Relaxed structures: amorphous Si80Ge12P8 oxide

A learned potential made each cell by melting and quenching, and DFT then relaxed it at 0 K.

A cell of the glass, with its volume free (Ge4O65P2Si26), relaxed in r2SCAN+rVV10:
97
Lattice="11.3612 0 0 0 11.3612 0 0 0 11.3612" pbc="T T T"
Si 1.44 11.312 0.015
O 1.132 8.354 0.133
O 4.251 9.033 0.109
Si 5.417 1.075 0.181
O 10.227 1.892 0.297
O 5.538 5.213 0.358
O 7.54 7.096 0.447
O 9.852 5.785 0.545
O 5.824 2.578 0.711
Si 4.75 3.841 0.68
Si 0.083 5.461 0.723
O 0.42 3.885 0.943
Si 6.381 6.295 1.228
O 4.32 0.578 1.263
O 1.625 10.976 1.6
Si 1.235 7.921 1.686
Si 4.26 8.552 1.683
Si 9.774 1.443 1.797
O 5.317 7.352 1.825
O 8.17 1.275 1.941
O 0.733 6.391 1.876
O 3.898 3.948 2.062
O 2.782 8.07 2.132
O 7.137 5.431 2.348
O 10.532 0.097 2.353
O 0.205 8.922 2.449
O 4.773 9.761 2.615
Si 0.464 10.515 2.663
Si 4.639 0.003 2.756
O 10.103 2.691 2.785
O 5.998 0.703 3.274
Si 7.352 1.566 3.328
O 7.072 3.135 3.609
O 1.068 2.071 3.677
Si 3.838 4.271 3.657
Si 6.783 4.717 3.737
O 3.439 0.314 3.767
Si 11.098 2.963 4.009
O 0.173 4.499 4.134
O 5.224 4.935 4.093
O 2.656 5.316 4.059
O 1.049 10.532 4.168
O 8.265 1.051 4.55
Ge 2.526 1.57 4.518
O 3.662 2.896 4.525
O 7.608 5.542 4.822
Si 1.377 5.098 5.025
O 10.275 2.612 5.379
O 10.523 0.08 5.509
Si 9.436 1.25 5.614
Si 0.719 11.048 5.665
O 0.788 6.375 5.808
O 1.827 0.857 5.97
O 1.812 3.982 6.163
O 9.62 5.549 6.308
Si 8.026 5.744 6.348
O 7.574 10.238 6.575
Si 10.869 6.419 6.83
O 10.419 7.967 6.901
O 0.719 10.008 6.897
O 7.665 7.194 7.022
O 8.799 1.092 7.115
O 4.498 4.873 7.061
O 7.19 4.639 7.216
Ge 2.972 4.112 7.458
P 8.319 11.01 7.559
Si 10.884 9.273 7.712
Si 5.81 4.838 8.053
O 9.642 10.299 8.058
O 3.309 2.571 8.246
O 11.219 5.73 8.235
Ge 7.327 7.265 8.743
O 7.516 0.048 8.848
O 2.271 5.007 8.76
O 5.927 6.224 8.915
O 5.63 3.561 9.025
O 0.047 8.731 9.12
Si 0.765 4.999 9.327
O 2.916 8.425 9.347
O 4.775 10.101 9.303
Si 4.322 2.722 9.506
O 8.728 6.587 9.578
O 7.192 8.797 9.569
O 0.197 3.497 9.749
Ge 6.453 10.354 9.775
O 4.791 1.283 10.053
P 3.577 9.465 10.107
O 2.685 10.71 10.507
O 0.765 5.87 10.676
Si 11.248 8.995 10.686
O 3.727 3.515 10.815
O 0.036 10.608 10.916
O 1.369 1.554 11.14
Si 9.012 6.959 11.144
Si 0.211 2.703 11.182
O 9.85 8.36 11.228
O 6.493 11.216 11.313

A cell of the glass, with its volume free (Ge3O68P4Si26), relaxed in r2SCAN+rVV10:
101
Lattice="11.7252 0 0 0 11.7252 0 0 0 11.7252" pbc="T T T"
O 9.108 1.499 0.13
O 11.075 3.286 0.154
Si 5.24 0.883 0.361
O 10.187 6.516 0.631
O 1.063 5.153 0.813
Ge 0.21 6.681 0.792
O 8.601 10.733 0.817
O 6.627 4.376 0.895
O 1.265 9.888 1.337
O 5.014 11.263 1.259
O 5.29 2.133 1.365
Si 5.864 3.497 1.997
O 0.709 7.205 2.381
O 4.573 4.337 2.556
Si 1.375 10.666 2.717
Si 4.326 11.035 2.665
O 2.791 11.509 2.748
O 0.213 0.049 2.895
O 6.905 3.076 3.136
O 4.354 9.487 3.149
O 11.542 2.602 3.248
O 11.42 5.109 3.438
O 9.406 3.685 3.532
O 2.332 5.34 3.603
Si 0.934 6.164 3.594
O 5.255 0.113 3.818
Si 3.66 4.485 3.864
O 6.786 5.558 3.871
Si 11.651 1.157 4.024
O 1.311 9.632 3.952
P 10.865 3.789 4.058
O 3.342 3.007 4.436
Ge 7.838 3.952 4.359
O 5.494 7.635 4.427
Si 4.47 8.88 4.635
O 10.306 0.787 4.844
P 5.868 6.207 4.873
O 0.884 7.113 4.898
O 4.56 5.376 4.988
O 1.136 1.198 5.104
Si 1.503 8.591 5.169
O 3.124 8.377 5.305
P 4.991 11.615 5.337
Ge 2.653 1.846 5.543
O 11.175 3.663 5.48
O 8.625 5.042 5.536
O 3.55 0.302 5.558
O 7.171 2.885 5.621
O 5.137 10.088 5.573
O 5.939 0.654 6.201
O 6.537 6.414 6.232
Si 9.952 0.368 6.374
O 0.843 9.156 6.49
O 10.327 10.555 6.632
O 8.396 0.676 6.665
Si 7.172 1.713 6.689
Si 7.989 5.73 6.817
O 2.884 2.454 7.105
O 9.04 6.824 7.335
O 10.841 1.257 7.415
Si 11.47 9.771 7.503
O 9.321 3.276 7.656
O 4.848 4.17 7.807
O 2.258 4.854 7.93
O 11.599 6.02 7.877
O 0.132 3.344 8.034
O 7.362 4.92 8.037
O 6.679 2.296 8.118
P 10.513 2.584 8.14
Si 3.343 3.651 8.085
O 3.111 10.954 8.205
Si 10.348 6.977 8.285
O 10.764 8.525 8.264
Si 6.279 3.836 8.514
Si 0.731 4.797 8.472
O 0.403 10.772 8.536
Si 1.911 11.09 9.164
O 10.383 2.172 9.646
O 3.334 3.031 9.555
O 1.694 0.889 9.834
O 9.957 6.499 9.768
O 6.216 4.071 10.114
O 0.717 4.709 10.083
O 8.817 11.091 10.213
Si 2.719 1.893 10.527
O 1.853 10.113 10.52
O 8.693 3.841 10.893
O 3.98 1.082 11.132
Si 9.811 2.712 11.08
Si 9.186 6.906 11.119
O 8.869 8.484 11.098
Si 7.307 4.613 11.191
O 7.743 6.174 11.17
O 6.656 0.665 11.336
Si 9.41 9.973 11.295
O 0.802 7.866 11.396
O 11.006 10.013 11.402
Si 8.195 0.22 11.494
Si 0.789 3.934 11.514
Si 0.817 9.5 11.55
O 1.923 2.794 11.642

A cell of the glass, with its volume free (Ge5O67P2Si26), relaxed in r2SCAN+rVV10:
100
Lattice="11.294 0 0 0 11.294 0 0 0 11.294" pbc="T T T"
O 1.861 7.726 0.222
O 11.143 2.161 0.529
O 3.56 5.66 0.834
O 4.556 10.63 0.767
Si 3.58 4.062 1
Si 9.828 9.747 1.09
O 2.082 3.463 1.309
O 0.023 9.216 1.336
O 9.841 0.04 1.39
O 2.818 1.039 1.609
Si 1.473 8.562 1.564
Si 10.521 1.443 1.817
Si 3.555 10.955 1.986
O 8.726 9.016 2.068
O 2.518 9.705 2.05
Si 1.923 2.178 2.323
O 4.478 3.814 2.314
O 0.562 1.408 2.75
O 9.475 2.265 2.744
O 8.557 6.542 2.814
O 1.34 7.505 2.778
P 8.694 7.93 3.213
O 4.336 11.249 3.377
O 2.513 2.736 3.738
Si 3.943 3.51 3.796
O 10.02 8.292 4
Ge 0.276 7.442 4.127
O 7.53 8.453 4.139
O 11.246 5.75 4.229
Si 9.554 2.277 4.369
O 4.969 2.461 4.425
Si 4.86 0.87 4.611
O 3.87 4.88 4.64
O 9.816 0.747 4.849
O 8.154 2.852 4.935
O 5.241 7.17 4.9
O 6.387 0.521 4.978
O 10.724 3.278 4.958
O 6.501 4.936 5.027
Si 6.459 8.15 5.338
Si 10.634 4.834 5.392
Si 5.089 5.625 5.388
O 1.131 8.167 5.467
Si 7.756 4.203 5.721
O 9.094 5.152 5.768
O 3.936 0.597 5.913
O 5.796 9.524 5.86
O 1.597 10.828 5.871
Si 9.656 11.079 6.138
O 10.583 9.776 6.205
O 8.197 10.432 6.238
Si 6.657 10.852 6.227
Si 0.848 9.468 6.389
O 7.196 7.531 6.647
Si 2.527 0.597 6.665
O 0.296 5.279 6.673
O 1.976 2.111 6.92
O 4.706 5.541 6.977
O 7.267 3.859 7.212
O 2.393 6.694 7.307
O 9.991 0.708 7.414
O 6.283 0.232 7.632
P 1.33 5.633 7.75
O 2.203 4.394 7.916
O 1.276 9.231 7.949
Si 3.945 6.569 7.973
O 4.96 7.843 8.067
O 2.574 0.137 8.227
Si 6.598 7.549 8.164
Si 2.347 2.825 8.347
O 3.924 2.655 8.675
Si 7.371 4.582 8.657
O 9.818 7.291 8.679
O 6.793 6.085 8.761
O 8.94 4.626 8.987
O 0.641 6.045 9.003
Ge 9.861 0.488 9.133
Si 1.629 10.395 9.058
Si 6.527 0.124 9.232
O 7.385 8.546 9.172
O 8.156 0.056 9.479
O 3.574 6.121 9.483
O 9.978 2.141 9.615
O 1.31 2.6 9.576
O 6.305 3.811 9.578
O 0.169 10.985 9.586
Ge 10.109 5.75 9.72
O 5.513 10.229 9.706
Si 5.096 2.783 9.815
O 5.866 1.385 9.993
Ge 8.893 8.049 9.962
O 2.737 9.956 10.188
Si 11.191 2.897 10.39
O 10.936 4.454 10.638
Si 4.321 9.793 10.692
O 9.378 9.486 10.853
O 9.234 6.667 11.033
Ge 3.351 6.947 11.018
O 4.541 8.212 11.039
O 4.274 3.258 11.105

A cell of the glass, with its volume free (Ge4O67P2Si27), relaxed in r2SCAN+rVV10:
100
Lattice="11.6033 0 0 0 11.6033 0 0 0 11.6033" pbc="T T T"
O 7.868 8.559 0.344
O 2.876 8.594 0.356
Si 7.464 10.135 0.36
O 4.327 1.942 0.536
Si 10.143 2.121 0.51
Si 9.388 4.852 0.49
O 10.844 5.548 0.835
O 3.22 11.148 0.848
O 1.71 4.109 1.011
O 5.232 4.359 1.139
O 8.8 1.585 1.201
P 10.977 7.065 1.254
O 0.909 7.245 1.293
Si 3.405 1.002 1.48
O 3.424 6.34 1.526
Si 2.46 7.627 1.549
O 1.927 1.616 1.667
O 11.15 2.64 1.674
O 7.823 10.692 1.828
O 8.656 4.5 1.879
Si 1.099 2.955 1.975
Si 4.591 5.423 2.171
Ge 8.012 0.686 2.45
O 10.262 7.44 2.464
O 6.501 1.493 2.749
O 5.821 6.32 2.713
O 5.124 9.476 2.673
O 3.998 0.856 2.969
O 2.586 8.429 2.984
O 3.938 4.624 3.433
Si 3.818 9.369 3.436
O 1.188 3.436 3.518
Si 8.95 4.666 3.461
Si 5.316 1.254 3.814
O 10.528 4.767 3.781
O 8.856 0.691 3.975
O 8.168 5.966 3.994
Si 6.602 6.271 4.13
O 8.409 3.313 4.2
Si 11.531 3.719 4.494
O 5.011 2.576 4.684
O 10.76 2.321 4.804
Si 4.655 4.131 4.807
O 5.644 0.066 4.861
Si 9.164 2.021 4.85
O 6.311 7.647 4.905
O 3.51 10.075 4.854
O 5.987 5.037 5.011
Si 4.678 10.77 5.793
O 0.37 4.337 5.911
O 3.752 4.427 6.125
O 8.689 1.824 6.38
Si 5.891 8.013 6.412
O 5.486 9.572 6.488
O 4.065 0.122 6.948
O 4.605 7.126 6.868
Si 0.243 3.858 7.439
Ge 4.232 5.518 7.405
O 7.185 7.813 7.357
O 1.506 2.88 7.709
O 5.562 2.196 7.765
O 10.48 3.091 7.835
Si 9.038 2.345 7.876
Si 4.634 0.949 8.226
O 0.343 5.217 8.341
O 8.154 10.177 8.26
O 7.973 3.452 8.404
O 5.578 4.981 8.373
O 2.796 5.549 8.396
Si 7.519 8.727 8.637
Ge 6.281 3.433 8.775
O 8.991 1.059 8.863
O 1.244 7.554 8.874
O 0.943 0.658 8.98
Si 1.837 1.988 9.009
P 1.461 6.127 8.975
O 3.393 1.572 9.063
O 5.558 0.006 9.166
Si 8.948 11.109 9.324
O 6.092 9.001 9.385
O 10.458 10.521 9.428
O 8.592 7.928 9.547
Si 5.316 10.265 10.047
O 3.704 10.102 10.078
Ge 0.081 11.427 10.227
O 1.421 2.881 10.309
O 6.062 3.127 10.492
O 1.499 5.588 10.463
O 3.642 4.11 10.755
O 8.291 10.935 10.797
Si 2.06 4.177 11.046
Si 8.836 7.582 11.098
O 1.16 10.37 11.061
O 10.885 0.991 11.252
O 9.705 3.478 11.285
O 8.541 5.989 11.304
Si 2.717 10.07 11.358
Si 4.846 3.357 11.537
O 10.421 7.805 11.558
O 5.911 10.398 11.55

A cell of the glass, with its volume free (Ge4O65P2Si26), relaxed in r2SCAN+rVV10:
97
Lattice="11.3803 0 0 0 11.3803 0 0 0 11.3803" pbc="T T T"
Si 9.512 5.104 0.014
O 11.101 5.236 0.115
Si 1.088 6.092 0.107
O 3.375 10.437 0.332
O 8.515 6.313 0.575
O 6.526 11.251 0.708
O 9.061 11.127 0.977
O 11.361 0.923 1.126
O 2.57 1.418 1.124
O 8.794 4.02 1.061
O 1.178 3.539 1.499
O 1.977 6.036 1.453
Si 3.105 11.361 1.623
Si 1.162 1.953 1.709
Si 7.905 5.263 1.71
O 6.283 5.182 1.762
O 10.662 9.418 1.777
Si 10.452 11.087 1.802
O 11.065 6.973 2.151
Si 5.992 11.051 2.223
Si 2.027 4.682 2.312
O 4.49 0.208 2.403
O 3.576 4.228 2.507
O 1.958 10.723 2.588
O 5.918 9.47 2.673
P 10.762 8.235 2.798
Ge 5.228 4.462 2.974
O 5.956 2.892 3.115
O 6.936 0.482 3.242
O 8.479 5.588 3.193
O 1.205 1.736 3.33
O 10.809 11.28 3.402
Si 1.036 0.161 3.685
O 1.252 4.971 3.684
O 6.944 7.552 3.698
O 9.434 8.097 3.67
O 0.404 8.738 3.891
Si 6.722 1.841 4.068
Si 8.374 6.906 4.1
P 6.02 8.751 4.07
O 4.644 8.001 4.286
O 5.239 5.4 4.454
O 8.146 2.347 4.742
Si 1.41 5.586 5.145
O 1.683 11.252 5.1
O 2.873 6.282 5.248
Si 4.437 6.614 5.186
O 6.472 9.578 5.179
Si 0.403 8.375 5.505
O 5.991 1.786 5.559
O 8.363 6.446 5.64
O 0.347 6.759 5.564
O 1.132 4.312 6.091
Si 7.342 2.51 6.193
O 1.763 8.93 6.18
O 10.537 9.172 6.156
Si 2.334 10.436 6.327
O 7.095 4.094 6.412
O 3.95 10.339 6.511
O 5.045 6.89 6.653
Si 8.002 5.374 6.816
O 9.408 4.751 7.302
O 7.912 1.745 7.473
Si 1.498 4.087 7.638
O 1.776 11.295 7.587
O 8.334 9.099 7.782
Ge 9.996 9.562 7.769
O 4.094 1.132 7.904
O 1.779 2.54 7.925
O 2.839 4.95 7.86
Si 4.658 10.97 7.858
O 7.167 6.116 7.983
O 6.256 10.811 8.046
Si 5.75 6.881 8.123
O 10.046 11.253 8.237
Si 2.505 1.192 8.319
Si 10.114 4.173 8.629
O 0.284 4.63 8.568
Ge 9.057 1.249 8.684
O 2.146 7.617 8.733
O 6.056 8.341 8.718
Si 7.089 9.56 8.703
O 10.184 2.558 8.755
O 10.967 8.53 8.785
Ge 3.002 6.127 9.12
O 4.731 6.254 9.223
O 3.994 10.227 9.169
Si 0.981 8.378 9.596
O 9.244 4.765 9.846
O 2.436 0.845 9.899
O 1.48 9.836 10.023
O 8.229 1.069 10.223
O 7.695 9.937 10.179
Si 2.836 10.672 10.209
O 2.187 5.418 10.464
O 0.727 7.568 10.96
Si 7.897 11.188 11.21

A cell of the glass, with its volume free (Ge3O68P4Si26), relaxed in r2SCAN+rVV10:
101
Lattice="11.3901 0 0 0 11.3901 0 0 0 11.3901" pbc="T T T"
O 3.003 7.802 0.208
O 6.888 0.771 0.27
Si 1.464 7.405 0.368
O 1.204 5.808 0.495
O 1.236 3.304 0.669
O 7.684 5.451 0.696
Si 5.699 1.757 0.898
O 8.959 3.17 1.215
Si 0.908 0.575 1.423
O 6.317 3.143 1.413
P 1.534 4.546 1.354
O 10.909 1.351 1.451
Si 7.621 4.069 1.555
Ge 4.031 8.339 1.6
O 3.063 4.7 1.721
O 0.794 8.111 1.716
O 5.624 8.642 1.791
O 4.765 1.01 1.956
Si 9.739 2.147 2.196
O 0.507 10.534 2.241
O 2.145 1.138 2.276
O 2.782 9.543 2.29
O 5.295 5.41 2.636
P 1.325 9.281 2.569
O 0.782 4.823 2.693
O 3.285 7.001 2.723
O 8.688 1.061 2.751
P 3.866 5.581 2.824
Si 3.578 1.101 3.037
O 7.748 4.404 3.119
O 8.135 9.838 3.122
O 10.426 2.948 3.435
O 7.902 7.052 3.553
O 3.858 2.5 3.79
Si 11.087 4.362 3.833
Si 8.208 11.324 3.771
O 9.974 5.518 3.928
Si 8.351 5.574 4.022
O 1.09 8.904 4.03
Si 8.291 8.526 4.065
O 3.536 11.298 4.146
O 3.292 5.015 4.173
O 6.728 0.327 4.316
O 9.889 8.477 4.349
Si 3.838 3.638 4.909
Si 11.255 8.684 5.12
O 9.212 11.319 5.068
O 0.452 4.235 5.229
O 7.477 8.776 5.435
O 7.88 5.157 5.527
O 5.239 4.028 5.567
Si 3.998 10.965 5.66
O 4.971 9.652 5.825
Si 6.479 0.814 5.85
O 0.183 7.345 5.933
O 7.3 2.193 6.01
O 2.755 3.218 6.029
O 11.268 10.022 6.018
O 4.869 0.901 6.112
Ge 6.852 3.893 6.134
Si 10.164 11.171 6.359
Si 1.463 4.075 6.473
Si 6.463 9.458 6.475
O 2.708 10.68 6.6
O 10.88 1.188 6.691
O 6.959 10.982 6.816
O 2.076 5.52 6.91
Ge 1.125 6.901 7.321
O 0.657 3.344 7.651
O 2.043 8.31 7.738
O 9.414 10.676 7.71
O 6.989 4.097 7.841
O 6.499 8.499 7.778
Si 10.915 2.237 7.941
Si 2.393 9.867 7.971
O 9.456 2.923 8.073
O 0.112 6.234 8.582
O 10.136 8.378 8.726
Si 8.039 3.276 8.764
O 3.796 9.828 8.792
O 1.267 10.64 8.811
Si 9.48 9.821 9.075
O 7.352 1.863 9.208
O 11.333 1.477 9.302
Si 6.88 8.371 9.349
O 5.688 11.174 9.421
Si 10.775 7.209 9.645
O 8.027 9.474 9.685
O 7.269 6.87 9.805
Si 0.376 0.047 9.906
O 8.298 4.323 9.948
P 4.687 10.106 10.029
Si 6.303 1.106 10.157
O 5.541 8.809 10.17
O 10.394 10.592 10.162
O 0.539 7.902 10.55
Si 8.21 5.796 10.596
O 9.705 6.45 10.578
O 5.079 2.03 10.764
O 1.206 0.183 11.282
O 3.998 10.48 11.256
